Relaxed surfaces of BaSrO2 (R-3m)

Miller indices refer to the conventional cell with roughly a = 3.8 Å, c = 18.5 Å. A slab's termination, or an adsorbate's site, needn't be the most stable one. Unless it was free, the lattice is the bulk crystal's, which may come from another functional.

A (10-14) slab (6 Ba, 12 O and 6 Sr atoms), relaxed in r2SCAN+rVV10:
24
Lattice="3.7589 0 0 0 7.5547 0 0 0 29.235" pbc="T T F"
Ba 1.879 1.902 7.871
O 0 3.906 8.057
Sr 1.879 5.735 8.075
O 0 7.527 8.104
Sr 0 0.056 10.608
O 1.879 1.843 10.56
Ba 0 3.786 10.624
O 1.879 5.8 10.551
O 0 0.113 13.239
Sr 1.879 1.909 13.3
Ba 1.879 5.69 13.268
O 0 3.713 13.382
O 1.879 1.972 15.853
Sr 0 3.775 15.935
O 1.879 5.572 15.996
Ba 0 7.549 15.967
Ba 1.879 1.899 18.611
Sr 1.879 5.628 18.627
O 0 3.842 18.675
O 0 7.439 18.684
O 1.879 5.712 21.131
O 1.879 1.778 21.178
Sr 0 7.504 21.16
Ba 0 3.782 21.364

A (10-17) slab (14 Ba, 28 O and 14 Sr atoms), relaxed in r2SCAN+rVV10:
56
Lattice="7.5177 0 0 -1.8794 9.7943 0 0 0 30.186" pbc="T T F"
Ba 5.637 9.226 7.902
O -0.202 7.716 8.65
O 3.967 7.715 8.657
Sr 1.886 6.324 8.976
Sr 5.646 5.997 9.156
O 3.723 4.368 9.535
O 0.039 4.352 9.57
Ba 1.908 2.534 9.887
Ba 5.593 2.456 9.942
O -0.01 0.562 10.228
O 3.777 0.722 10.69
Sr 0.053 8.735 10.932
Sr 3.724 8.707 10.946
O 1.884 6.975 11.364
O 5.633 6.884 11.504
Ba 0.033 5.047 12.04
Ba 3.729 5.04 12.04
O 1.857 3.111 12.529
O 5.658 3.137 12.489
Sr 0.005 1.415 13.034
Sr 3.75 1.412 13.043
O -0.025 9.444 13.457
O 3.782 9.443 13.504
Ba 5.645 7.582 14.043
Ba 1.875 7.585 14.053
O 0.021 5.681 14.75
O 3.735 5.658 14.674
Sr 1.878 3.931 15.111
Sr 5.64 3.947 15.075
O -0.021 2.196 15.436
O 3.783 2.219 15.512
Ba 1.873 0.295 16.143
Ba 5.643 0.293 16.133
O 1.856 8.228 16.682
O 5.664 8.228 16.729
Sr 3.768 6.465 17.143
Sr -0.005 6.462 17.152
O 1.859 4.74 17.697
O 5.66 4.766 17.657
Ba -0.033 2.831 18.146
Ba 3.789 2.837 18.146
O 1.885 0.993 18.682
O 5.634 0.902 18.822
Sr 1.914 8.964 19.24
Sr 5.586 8.936 19.254
O 3.741 7.155 19.495
O 0.01 7.316 19.958
Ba 1.925 5.421 20.244
Ba 5.609 5.343 20.299
O -0.039 3.525 20.616
O 3.795 3.51 20.651
Sr 1.871 1.881 21.03
Sr 5.632 1.553 21.21
O 0.202 0.161 21.536
O 3.55 0.162 21.529
Ba 0.001 8.445 22.284

A (0001) slab (6 Ba, 12 O and 6 Sr atoms), relaxed in r2SCAN+rVV10:
24
Lattice="3.7589 0 0 0 6.5105 0 0 0 34.3502" pbc="T T F"
Ba 0 0.267 8.221
O 1.879 5.713 9.434
O 0 1.975 9.756
Sr 0 4.232 10.822
Sr 1.879 1.101 11.14
O 1.879 3.322 12.348
O 0 6.487 12.522
Ba 0 2.182 14.112
Ba 1.879 5.386 14.051
O 1.879 1.103 15.698
O 0 4.329 15.757
Sr 0 0 17.175
Sr 1.879 3.255 17.175
O 0 2.181 18.593
O 1.879 5.407 18.653
Ba 0 4.329 20.238
Ba 1.879 1.125 20.299
O 0 0.024 21.828
O 1.879 3.189 22.002
Sr 1.879 5.409 23.21
Sr 0 2.278 23.528
O 0 4.535 24.594
O 1.879 0.798 24.916
Ba 0 6.243 26.13

A (10-14) slab (8 Ba, 16 O and 8 Sr atoms), relaxed in r2SCAN+rVV10 with the first 8 atoms held:
32
Lattice="3.7589 0 0 0 7.5547 0 0 0 34.5638" pbc="T T F"
Ba 0 0 15.95
O 1.879 1.969 15.893
Sr 0 3.777 15.95
O 1.879 5.585 16.006
Ba 1.879 1.87 18.614
O 0 3.839 18.558
Sr 1.879 5.648 18.614
O 0 7.456 18.671
Ba 1.879 1.904 7.874
O 0 3.909 8.056
Sr 1.879 5.737 8.077
O 0 7.53 8.106
Sr 0 0.057 10.612
O 1.879 1.844 10.567
Ba 0 3.787 10.624
O 1.879 5.801 10.556
O 0 0.118 13.235
Sr 1.879 1.913 13.301
Ba 1.879 5.685 13.272
O 0 3.709 13.373
O 1.879 5.716 21.191
O 1.879 1.752 21.329
Ba 0 3.74 21.292
Sr 0 7.512 21.263
Ba 1.879 5.638 23.94
O 0 0.026 23.997
Sr 1.879 1.813 23.952
O 0 3.624 24.008
O 1.879 1.895 26.458
Sr 0 3.687 26.487
O 1.879 5.516 26.508
Ba 0 7.521 26.69
